Relaxed surfaces of SrWO4 (I41/a)

Miller indices refer to the conventional cell with roughly a = 5.4 Å, c = 11.9 Å. A slab's termination, or an adsorbate's site, needn't be the most stable one. Unless it was free, the lattice is the bulk crystal's, which may come from another functional.

A (001) slab (16 O, 4 Sr and 4 W atoms), relaxed in r2SCAN+rVV10:
24
Lattice="5.404 0 0 0 5.404 0 0 0 26.2521" pbc="T T F"
O 1.853 2.889 7.772
O 3.551 5.217 7.772
Sr 0 1.351 8.713
W 2.702 4.053 8.789
O 3.989 3.168 9.706
O 1.415 4.938 9.706
O 3.973 0.525 10.648
O 1.431 2.177 10.648
W 2.702 1.351 11.607
Sr 0 4.053 11.656
O 1.929 0.1 12.613
O 3.475 2.602 12.613
O 4.631 0.1 13.639
O 0.773 2.602 13.639
W 0 1.351 14.645
Sr 2.702 4.053 14.596
O 1.271 0.525 15.604
O 4.133 2.177 15.604
O 1.287 3.168 16.546
O 4.117 4.938 16.546
Sr 2.702 1.351 17.539
W 0 4.053 17.463
O 4.555 2.889 18.48
O 0.849 5.217 18.48

A (112) slab (32 O, 8 Sr and 8 W atoms), relaxed in r2SCAN+rVV10:
48
Lattice="7.0458 0 0 0 7.6424 0 0 0 28.5322" pbc="T T F"
O 5.097 6.886 7.768
O 1.221 7.208 8.644
O 3.42 1.395 8.854
O 0.783 2.482 9.084
W 1.799 1.028 9.448
Sr 1.668 4.878 9.507
W 5.295 6.631 9.453
Sr 5.366 2.735 9.551
O 6.285 5.118 9.614
O 3.681 6.21 10.134
O 5.966 0.471 10.264
O 3.179 3.303 10.899
O 1.824 0.696 11.222
O 6.115 3.304 11.855
O 1.288 5.146 11.974
O 5.711 6.196 12.399
W 3.193 2.885 12.639
Sr 3.22 6.705 12.632
Sr 6.747 0.93 12.657
W 6.734 4.764 12.675
O 4.22 1.443 12.866
O 1.579 2.559 13.34
O 3.847 4.304 13.501
O 1.103 7.016 14.103
O 6.771 4.448 14.43
O 4.027 7.159 15.032
O 6.295 1.262 15.192
O 3.654 2.378 15.666
W 4.682 0.936 15.893
Sr 1.128 2.891 15.875
Sr 4.654 4.758 15.9
W 1.141 6.699 15.858
O 2.164 5.267 16.133
O 6.587 6.317 16.559
O 1.759 0.517 16.678
O 6.05 3.125 17.311
O 4.695 0.518 17.633
O 1.908 3.35 18.268
O 4.194 5.253 18.398
O 1.59 6.345 18.918
Sr 2.508 1.086 18.981
Sr 6.206 6.585 19.025
W 6.075 2.793 19.084
W 2.579 4.832 19.08
O 0.046 1.339 19.448
O 4.454 2.426 19.678
O 6.653 4.256 19.889
O 2.778 4.578 20.764

A (101) slab (24 O, 6 Sr and 6 W atoms), relaxed in r2SCAN+rVV10:
36
Lattice="5.404 0 0 -2.702 6.5071 0 0 0 28.9192" pbc="T T F"
O 2.993 2.102 7.665
Sr 1.415 0.192 7.942
O -0.697 4.361 8.086
O 2.064 5.359 8.58
W 4.057 2.898 8.839
O 0.035 1.788 9.15
O 2.785 0.346 9.933
W 1.359 5.617 10.176
O 3.223 3.268 10.389
O 0.564 4.183 10.893
O 2.665 6.192 11.256
Sr 1.352 1.827 11.404
Sr -1.353 4.483 12.587
O 2.802 0.087 12.733
O -0.578 2.102 13.103
O 2.131 3.006 13.506
W 4.061 0.671 13.851
O 2.634 5.963 14.142
O 0.068 4.582 14.777
W 1.343 3.368 15.068
O 3.273 1.032 15.413
O 0.578 1.936 15.817
O 2.602 3.951 16.186
Sr -1.349 6.063 16.332
Sr 4.052 2.211 17.515
O 0.037 4.354 17.663
O 2.138 6.362 18.026
O 2.181 0.77 18.531
W 1.343 4.928 18.743
O 2.619 3.693 18.986
O -0.035 2.25 19.77
W 1.347 1.141 20.08
O 0.638 5.186 20.339
O -2.005 6.184 20.833
Sr -1.415 3.847 20.977
O 2.411 1.937 21.254

A (114) slab (40 O, 10 Sr and 10 W atoms), relaxed in r2SCAN+rVV10:
60
Lattice="7.6424 0 0 3.8212 9.6668 0 0 0 29.2613" pbc="T T F"
O 7.607 5.082 7.844
W 8.351 4.919 9.403
Sr 4.78 5.041 9.421
O 2.343 5.759 9.547
O 8.585 3.191 9.65
O 8.006 7.962 9.561
O 5.065 7.502 9.863
O 4.643 2.641 10.059
O 2.51 0.358 10.516
O 7 5.421 10.508
Sr 10.327 8.094 10.487
W 6.567 8.283 10.537
O 5.312 0.288 11.681
W 4.861 2.023 11.694
Sr 1.074 1.955 11.762
O 4.268 4.989 11.865
O 6.938 7.781 12.229
O 6.304 2.862 12.329
O 9.077 4.415 12.306
O 4.324 9.126 12.33
O 3.396 2.278 12.71
O 10.081 7.025 12.721
W 2.852 5.293 12.909
Sr 6.681 5.302 12.92
W 4.724 8.591 13.986
Sr 8.555 8.661 13.991
O 5.018 6.827 14.098
O 8.175 1.948 14.273
O 6.172 9.476 14.55
O 3.189 4.715 14.567
O 5.292 1.399 14.711
O 8.274 6.16 14.694
O 10.931 8.927 14.988
O 6.445 4.047 15.164
Sr 2.908 2.213 15.27
W 6.74 2.284 15.275
Sr 4.782 5.573 16.342
W 8.611 5.582 16.353
O 9.025 3.85 16.54
O 8.068 8.597 16.551
O 7.14 1.748 16.931
O 5.159 8.013 16.933
O 4.525 3.094 17.032
O 10.029 6.46 16.956
O 7.196 5.886 17.397
Sr 10.389 8.92 17.499
O 2.33 0.92 17.58
W 6.603 8.852 17.567
O 5.133 0.85 18.746
W 4.896 2.592 18.725
Sr 1.136 2.781 18.774
O 4.463 5.454 18.753
O 6.821 8.234 19.202
O 6.398 3.373 19.399
O 10.521 7.684 19.611
O 3.458 2.913 19.7
O 9.121 5.116 19.714
Sr 6.684 5.834 19.84
W 3.113 5.955 19.858
O 3.856 5.793 21.417
